Relaxed structures from a DFT study of interstitial Mo at the 90° Shockley partial in Si (Fd-3m)

They can include metastable forms and reference structures, such as a clean host or a free molecule. Learned potentials proposed many of the starting structures, and made any amorphous part.

The defect in the dipole's cell (MoSi576, charge -2), relaxed in r2SCAN:
577
Lattice="18.8602 -18.9094 0.0129 21.0645 18.9094 -0.0214 0 0 15.3992" pbc="T T T"
Si 19.639 -16.149 0.019
Si 21.828 -15.347 0.02
Si 15.061 -12.998 0.011
Si 21.735 -12.99 0.015
Si 17.284 -12.207 0.017
Si 23.921 -12.159 0.014
Si 10.544 -9.866 0.02
Si 17.252 -9.842 0.013
Si 23.893 -9.817 0.009
Si 19.477 -9.055 0.012
Si 19.506 -6.695 0.012
Si 26.117 -6.693 0.002
Si 8.26 -5.88 0.011
Si 15.061 -5.9 0.005
Si 21.731 -5.901 0.009
Si 28.331 -5.925 0.025
Si 28.371 -3.579 0.032
Si 15.164 -3.536 0.005
Si 21.835 -3.544 0.009
Si 3.678 -2.757 0.02
Si 17.432 -2.758 0.005
Si 24.067 -2.749 0.002
Si 17.744 -0.411 0.013
Si 1.077 0.396 0.029
Si 19.976 0.399 -0.005
Si 20.273 2.746 0.006
Si 34.02 2.681 0.049
Si 7.343 2.792 0.002
Si 13.753 2.89 0.017
Si 29.319 3.447 0.044
Si 22.518 3.547 0.004
Si 36.224 3.547 0.001
Si 15.965 3.599 0.007
Si 29.353 5.834 0.027
Si 16.023 5.935 0.01
Si 22.629 5.904 0.003
Si 31.586 6.643 -0.006
Si 18.235 6.706 0.003
Si 24.87 6.681 0.003
Si 24.899 9.047 0.003
Si 11.642 9.063 -0.008
Si 18.251 9.053 0.006
Si 13.849 9.824 0.027
Si 20.46 9.848 -0.001
Si 27.134 9.826 0.008
Si 20.421 12.204 -0.003
Si 27.107 12.202 -0.001
Si 16.018 12.938 -0.008
Si 22.631 12.995 -0.005
Si 22.533 15.354 -0.007
Si 18.102 16.128 -0.009
Si 3.345 -0.398 0.08
Si 7.632 0.429 0.072
Si 13.822 12.157 0.06
Si 30.587 -2.847 0.158
Si 13.356 0.607 0.262
Si 31.128 -0.599 0.661
Si 11.142 0.614 1.255
Si 33.332 -0.609 1.666
Si 11.72 -3.43 1.806
Si 10.585 2.866 1.76
Si 16.319 -16.147 1.943
Si 18.521 -15.345 1.945
Si 18.417 -12.989 1.939
Si 25.024 -12.957 1.924
Si 13.885 -12.257 1.935
Si 20.625 -12.197 1.938
Si 13.885 -9.865 1.929
Si 20.59 -9.842 1.934
Si 27.183 -9.816 1.908
Si 16.123 -9.065 1.939
Si 29.402 -9.093 1.928
Si 9.427 -9.039 1.944
Si 22.798 -9.04 1.935
Si 29.393 -6.772 1.935
Si 16.158 -6.69 1.941
Si 22.822 -6.689 1.933
Si 9.433 -6.638 1.931
Si 18.401 -5.908 1.938
Si 25.037 -5.904 1.927
Si 11.682 -5.828 1.869
Si 25.123 -3.552 1.928
Si 4.834 -3.535 1.948
Si 18.508 -3.546 1.94
Si 33.739 -2.899 1.932
Si 14.053 -2.706 1.909
Si 20.754 -2.749 1.931
Si 21.044 -0.4 1.914
Si 27.596 -0.423 1.888
Si 23.308 0.397 1.864
Si 37.706 0.402 1.918
Si 23.623 2.744 1.92
Si 4.077 2.762 1.934
Si 16.979 2.75 1.937
Si 32.712 3.391 1.937
Si 19.205 3.543 1.933
Si 25.908 3.497 1.917
Si 6.229 3.609 1.906
Si 12.72 3.727 1.922
Si 32.708 5.805 1.913
Si 19.307 5.897 1.93
Si 25.987 5.871 1.922
Si 12.74 6.035 1.932
Si 14.956 6.735 1.936
Si 21.53 6.696 1.927
Si 8.342 6.77 1.863
Si 28.265 9.031 1.937
Si 14.955 9.064 1.948
Si 21.561 9.056 1.927
Si 17.155 9.844 1.931
Si 23.785 9.846 1.925
Si 17.115 12.187 1.93
Si 23.757 12.211 1.923
Si 19.308 12.986 1.925
Si 25.981 13.008 1.925
Si 19.208 15.336 1.918
Si 21.394 16.142 1.917
Si 21.078 18.502 1.928
Si 31.586 -6.007 2.022
Si 27.341 -2.78 1.959
Si 7.058 -2.704 1.957
Si 14.538 -0.38 2.008
Si 4.478 0.415 2.001
Si 16.753 0.398 1.962
Si 30.366 2.652 2.028
Si 28.243 6.635 1.96
Si 31.562 -3.682 2.092
Si 6.792 -0.338 2.108
Si 29.793 0.344 2.322
Si 11.242 -0.345 3.463
Si 34.242 0.337 3.681
Si 9.474 3.684 3.695
Si 26.084 -9.065 3.84
Si 12.769 -9.033 3.846
Si 12.788 -6.635 3.824
Si 24.058 -2.754 3.849
Si 10.661 -2.65 3.753
Si 24.284 -0.401 3.825
Si 36.557 -0.417 3.787
Si 1.101 0.404 3.848
Si 26.499 0.378 3.78
Si 33.973 2.705 3.831
Si 13.696 2.779 3.828
Si 22.526 3.542 3.846
Si 36.2 3.532 3.835
Si 22.634 5.904 3.849
Si 9.452 6.009 3.765
Si 24.877 6.686 3.845
Si 24.914 9.061 3.846
Si 20.414 12.192 3.849
Si 27.147 12.254 3.847
Si 22.621 12.985 3.847
Si 22.518 15.341 3.842
Si 18.101 16.145 3.84
Si 19.647 -16.146 3.869
Si 21.833 -15.341 3.87
Si 15.053 -13.012 3.857
Si 21.732 -12.99 3.863
Si 17.279 -12.216 3.861
Si 23.924 -12.191 3.858
Si 10.543 -9.869 3.863
Si 17.253 -9.851 3.859
Si 23.885 -9.848 3.856
Si 19.478 -9.061 3.858
Si 19.509 -6.702 3.857
Si 26.083 -6.736 3.852
Si 28.299 -6.034 3.856
Si 15.046 -5.874 3.864
Si 21.731 -5.902 3.857
Si 8.322 -5.802 3.864
Si 28.317 -3.726 3.866
Si 34.809 -3.612 3.883
Si 15.123 -3.499 3.87
Si 21.833 -3.548 3.853
Si 8.313 -3.387 3.854
Si 3.655 -2.766 3.865
Si 17.412 -2.746 3.867
Si 3.334 -0.405 3.871
Si 17.728 -0.4 3.923
Si 13.44 0.421 3.9
Si 19.993 0.395 3.874
Si 20.281 2.744 3.856
Si 26.981 2.704 3.877
Si 7.3 2.894 3.857
Si 15.914 3.549 3.858
Si 29.354 5.826 3.911
Si 16.001 5.902 3.86
Si 31.602 6.639 3.851
Si 18.217 6.684 3.853
Si 11.646 6.773 3.853
Si 18.241 9.034 3.852
Si 11.637 9.093 3.86
Si 13.856 9.817 3.879
Si 20.45 9.836 3.853
Si 27.151 9.862 3.854
Si 13.835 12.141 3.912
Si 16.015 12.954 3.864
Si 30.453 -2.865 4.029
Si 29.314 3.428 3.98
Si 7.707 0.603 4.124
Si 29.895 -0.612 4.532
Si 9.913 0.606 5.124
Si 27.681 -0.606 5.527
Si 10.451 2.851 5.627
Si 11.712 -3.438 5.739
Si 33.398 -0.43 5.716
Si 37.69 0.395 5.706
Si 8.357 6.75 5.715
Si 21.097 18.51 5.744
Si 16.298 -16.154 5.783
Si 18.506 -15.356 5.791
Si 18.407 -12.997 5.79
Si 25.022 -12.942 5.797
Si 13.929 -12.209 5.785
Si 20.617 -12.207 5.788
Si 20.58 -9.851 5.786
Si 13.906 -9.834 5.77
Si 27.19 -9.825 5.761
Si 16.14 -9.052 5.782
Si 22.788 -9.056 5.78
Si 29.397 -9.062 5.796
Si 9.428 -9.044 5.789
Si 16.171 -6.686 5.779
Si 22.805 -6.709 5.783
Si 29.389 -6.739 5.805
Si 9.433 -6.646 5.785
Si 31.594 -5.998 5.846
Si 18.412 -5.908 5.782
Si 25.016 -5.937 5.777
Si 11.678 -5.835 5.764
Si 4.819 -3.55 5.781
Si 18.521 -3.551 5.781
Si 25.073 -3.6 5.78
Si 27.284 -2.89 5.771
Si 20.767 -2.75 5.781
Si 33.693 -2.793 5.786
Si 7.029 -2.707 5.771
Si 14.016 -2.699 5.819
Si 21.062 -0.404 5.793
Si 4.319 0.408 5.823
Si 16.595 0.404 5.846
Si 23.296 0.407 5.775
Si 16.967 2.745 5.786
Si 4.081 2.773 5.783
Si 23.604 2.754 5.781
Si 19.199 3.537 5.778
Si 25.871 3.532 5.781
Si 32.839 3.512 5.786
Si 6.238 3.631 5.801
Si 12.667 3.58 5.755
Si 12.708 5.926 5.763
Si 19.305 5.895 5.778
Si 25.976 5.896 5.78
Si 32.771 5.885 5.775
Si 14.922 6.692 5.785
Si 21.531 6.688 5.776
Si 28.228 6.668 5.805
Si 14.938 9.033 5.8
Si 21.56 9.048 5.775
Si 28.26 9.052 5.786
Si 17.147 9.813 5.778
Si 23.785 9.835 5.773
Si 17.118 12.155 5.774
Si 23.752 12.2 5.769
Si 19.304 12.985 5.772
Si 25.973 12.995 5.77
Si 19.211 15.343 5.767
Si 21.399 16.146 5.767
Si 31.566 -3.674 5.903
Si 6.528 -0.373 5.885
Si 14.274 -0.339 5.947
Si 30.616 2.685 5.894
Si 31.213 0.376 6.183
Si 9.818 -0.372 7.311
Si 26.765 0.337 7.546
Si 10.412 -2.681 7.597
Si 24.445 -0.409 7.643
Si 34.509 0.362 7.603
Si 9.469 3.676 7.587
Si 9.443 5.999 7.642
Si 19.64 -16.149 7.717
Si 21.829 -15.347 7.718
Si 15.063 -12.992 7.718
Si 21.735 -12.989 7.713
Si 17.286 -12.202 7.717
Si 23.92 -12.159 7.712
Si 10.546 -9.867 7.714
Si 17.255 -9.838 7.712
Si 23.892 -9.817 7.709
Si 12.778 -9.055 7.699
Si 19.479 -9.052 7.711
Si 26.1 -9.034 7.686
Si 12.81 -6.672 7.676
Si 19.508 -6.693 7.712
Si 26.116 -6.694 7.702
Si 8.261 -5.881 7.71
Si 15.062 -5.899 7.706
Si 21.733 -5.9 7.709
Si 28.329 -5.926 7.725
Si 28.369 -3.58 7.734
Si 34.8 -3.634 7.686
Si 8.188 -3.508 7.699
Si 15.165 -3.535 7.706
Si 21.837 -3.542 7.711
Si 3.679 -2.757 7.721
Si 17.432 -2.757 7.706
Si 24.069 -2.749 7.703
Si 17.744 -0.411 7.714
Si 36.719 -0.414 7.665
Si 1.078 0.397 7.73
Si 19.977 0.399 7.696
Si 20.27 2.746 7.707
Si 27.02 2.696 7.666
Si 34.029 2.7 7.692
Si 7.343 2.792 7.702
Si 13.753 2.889 7.718
Si 22.515 3.546 7.706
Si 15.964 3.599 7.708
Si 36.232 3.554 7.703
Si 29.357 5.833 7.714
Si 16.023 5.936 7.71
Si 22.628 5.904 7.705
Si 31.595 6.642 7.699
Si 11.649 6.739 7.684
Si 18.234 6.706 7.705
Si 24.87 6.682 7.709
Si 24.899 9.047 7.703
Si 11.642 9.063 7.692
Si 18.252 9.053 7.707
Si 13.849 9.824 7.726
Si 20.46 9.848 7.7
Si 27.133 9.831 7.714
Si 20.421 12.204 7.698
Si 27.106 12.206 7.701
Si 16.017 12.94 7.69
Si 22.631 12.995 7.696
Si 22.534 15.354 7.694
Si 18.099 16.131 7.69
Si 3.346 -0.398 7.781
Si 7.633 0.429 7.772
Si 29.32 3.445 7.753
Si 13.821 12.158 7.759
Si 30.583 -2.846 7.862
Si 13.357 0.606 7.963
Si 31.11 -0.596 8.373
Si 11.143 0.614 8.956
Si 33.316 -0.607 9.36
Si 11.722 -3.428 9.506
Si 10.585 2.866 9.46
Si 16.323 -16.143 9.642
Si 18.524 -15.345 9.643
Si 18.419 -12.988 9.638
Si 25.023 -12.957 9.623
Si 13.896 -12.252 9.65
Si 20.626 -12.197 9.636
Si 13.891 -9.863 9.63
Si 20.59 -9.841 9.633
Si 27.182 -9.817 9.608
Si 16.126 -9.062 9.639
Si 29.401 -9.093 9.627
Si 9.425 -9.038 9.635
Si 22.798 -9.04 9.635
Si 29.392 -6.773 9.635
Si 16.16 -6.688 9.642
Si 22.822 -6.69 9.634
Si 9.437 -6.636 9.629
Si 18.402 -5.907 9.638
Si 25.037 -5.905 9.628
Si 11.685 -5.825 9.569
Si 25.123 -3.553 9.631
Si 4.835 -3.535 9.649
Si 18.508 -3.546 9.641
Si 33.735 -2.896 9.626
Si 20.753 -2.75 9.632
Si 14.054 -2.704 9.61
Si 21.044 -0.401 9.615
Si 27.598 -0.422 9.595
Si 23.308 0.393 9.566
Si 37.701 0.405 9.616
Si 23.622 2.738 9.618
Si 4.076 2.762 9.634
Si 16.98 2.751 9.638
Si 32.736 3.365 9.57
Si 19.205 3.544 9.635
Si 25.906 3.498 9.607
Si 6.228 3.609 9.605
Si 12.72 3.726 9.622
Si 32.735 5.823 9.599
Si 19.309 5.898 9.631
Si 26.001 5.869 9.62
Si 12.739 6.035 9.631
Si 14.956 6.735 9.636
Si 21.532 6.696 9.63
Si 8.342 6.769 9.562
Si 28.271 9.025 9.636
Si 14.955 9.064 9.647
Si 21.562 9.056 9.628
Si 17.155 9.845 9.63
Si 23.787 9.846 9.627
Si 17.115 12.188 9.628
Si 23.758 12.21 9.624
Si 19.307 12.988 9.624
Si 25.982 13.008 9.627
Si 19.205 15.339 9.617
Si 21.392 16.143 9.617
Si 21.074 18.503 9.627
Si 31.586 -6.01 9.722
Si 27.341 -2.779 9.662
Si 7.059 -2.705 9.657
Si 14.54 -0.379 9.709
Si 4.479 0.415 9.701
Si 16.755 0.399 9.663
Si 30.401 2.624 9.696
Si 28.262 6.628 9.653
Si 31.561 -3.686 9.792
Si 6.793 -0.339 9.808
Si 29.789 0.353 10.054
Si 11.243 -0.345 11.164
Si 34.219 0.345 11.369
Si 9.473 3.684 11.394
Si 26.084 -9.065 11.54
Si 12.784 -9.024 11.546
Si 12.796 -6.627 11.525
Si 10.661 -2.65 11.453
Si 24.275 -0.414 11.527
Si 36.546 -0.408 11.483
Si 1.1 0.405 11.546
Si 26.485 0.363 11.483
Si 33.995 2.707 11.534
Si 13.697 2.779 11.528
Si 22.532 3.541 11.546
Si 36.203 3.538 11.53
Si 22.643 5.903 11.548
Si 9.451 6.009 11.465
Si 24.887 6.682 11.544
Si 31.607 6.705 11.539
Si 24.919 9.057 11.545
Si 20.413 12.193 11.548
Si 27.15 12.247 11.546
Si 22.62 12.985 11.546
Si 22.517 15.342 11.541
Si 18.097 16.152 11.538
Si 19.646 -16.145 11.569
Si 21.832 -15.341 11.57
Si 15.066 -13.013 11.557
Si 21.731 -12.99 11.562
Si 17.285 -12.215 11.562
Si 23.924 -12.191 11.558
Si 17.254 -9.852 11.559
Si 10.55 -9.836 11.566
Si 23.884 -9.848 11.556
Si 19.477 -9.063 11.559
Si 19.507 -6.705 11.558
Si 26.083 -6.736 11.552
Si 28.299 -6.032 11.557
Si 15.05 -5.868 11.564
Si 21.728 -5.907 11.557
Si 8.323 -5.804 11.564
Si 28.321 -3.724 11.568
Si 21.828 -3.555 11.553
Si 34.807 -3.612 11.578
Si 15.127 -3.496 11.57
Si 8.314 -3.389 11.554
Si 3.654 -2.766 11.564
Si 24.05 -2.762 11.55
Si 17.413 -2.743 11.567
Si 3.333 -0.405 11.57
Si 17.731 -0.398 11.623
Si 13.44 0.421 11.6
Si 19.995 0.396 11.574
Si 20.286 2.745 11.556
Si 26.958 2.688 11.567
Si 7.298 2.894 11.557
Si 15.914 3.55 11.558
Mo 31.622 4.237 11.588
Si 29.352 5.811 11.597
Si 16.001 5.902 11.56
Si 18.217 6.686 11.553
Si 11.645 6.772 11.552
Si 18.242 9.036 11.551
Si 11.636 9.093 11.56
Si 13.856 9.816 11.579
Si 20.45 9.837 11.552
Si 27.157 9.855 11.554
Si 13.835 12.139 11.611
Si 16.015 12.955 11.562
Si 30.459 -2.864 11.729
Si 29.265 3.382 11.687
Si 7.707 0.603 11.824
Si 29.903 -0.613 12.249
Si 9.913 0.606 12.823
Si 27.683 -0.601 13.232
Si 10.451 2.851 13.327
Si 11.713 -3.436 13.438
Si 33.416 -0.437 13.41
Si 37.687 0.396 13.402
Si 8.356 6.75 13.415
Si 21.095 18.511 13.441
Si 16.295 -16.153 13.48
Si 18.505 -15.358 13.493
Si 18.409 -12.999 13.491
Si 25.022 -12.943 13.497
Si 13.929 -12.226 13.472
Si 20.618 -12.207 13.489
Si 20.58 -9.852 13.487
Si 13.904 -9.847 13.469
Si 27.19 -9.826 13.461
Si 16.136 -9.058 13.482
Si 22.788 -9.057 13.481
Si 29.396 -9.063 13.495
Si 9.424 -9.04 13.498
Si 16.168 -6.69 13.479
Si 22.805 -6.71 13.483
Si 29.389 -6.74 13.504
Si 9.436 -6.642 13.488
Si 31.596 -6.001 13.546
Si 18.409 -5.911 13.481
Si 25.016 -5.937 13.477
Si 11.68 -5.832 13.463
Si 4.819 -3.552 13.48
Si 18.519 -3.554 13.48
Si 25.074 -3.601 13.48
Si 27.284 -2.885 13.47
Si 20.762 -2.754 13.48
Si 33.7 -2.799 13.488
Si 7.029 -2.708 13.47
Si 14.017 -2.697 13.519
Si 21.06 -0.408 13.492
Si 4.318 0.408 13.522
Si 16.596 0.405 13.545
Si 23.29 0.404 13.474
Si 16.969 2.745 13.485
Si 23.608 2.749 13.479
Si 4.08 2.773 13.483
Si 19.202 3.538 13.476
Si 25.875 3.532 13.483
Si 32.891 3.477 13.541
Si 6.237 3.631 13.501
Si 12.667 3.58 13.454
Si 12.708 5.926 13.463
Si 19.307 5.896 13.476
Si 25.986 5.892 13.478
Si 32.774 5.876 13.495
Si 28.244 6.649 13.501
Si 14.922 6.692 13.485
Si 21.534 6.688 13.472
Si 14.938 9.033 13.5
Si 21.562 9.048 13.473
Si 28.266 9.037 13.482
Si 17.146 9.814 13.477
Si 23.787 9.834 13.471
Si 17.117 12.156 13.473
Si 23.753 12.199 13.468
Si 19.303 12.987 13.47
Si 25.974 12.993 13.468
Si 19.209 15.345 13.463
Si 21.398 16.147 13.466
Si 31.572 -3.678 13.601
Si 6.528 -0.373 13.583
Si 14.276 -0.338 13.646
Si 30.582 2.665 13.593
Si 31.241 0.384 13.876
Si 9.818 -0.372 15.011
Si 26.757 0.34 15.244
Si 10.411 -2.681 15.296
Si 24.441 -0.409 15.341
Si 34.519 0.352 15.305
Si 9.469 3.676 15.287
Si 9.443 5.999 15.341
Si 12.777 -9.057 15.395
Si 26.101 -9.034 15.386
Si 12.81 -6.674 15.374
Si 34.803 -3.637 15.389
Si 8.187 -3.507 15.398
Si 36.729 -0.417 15.364
Si 27.019 2.697 15.371
Si 11.649 6.739 15.383
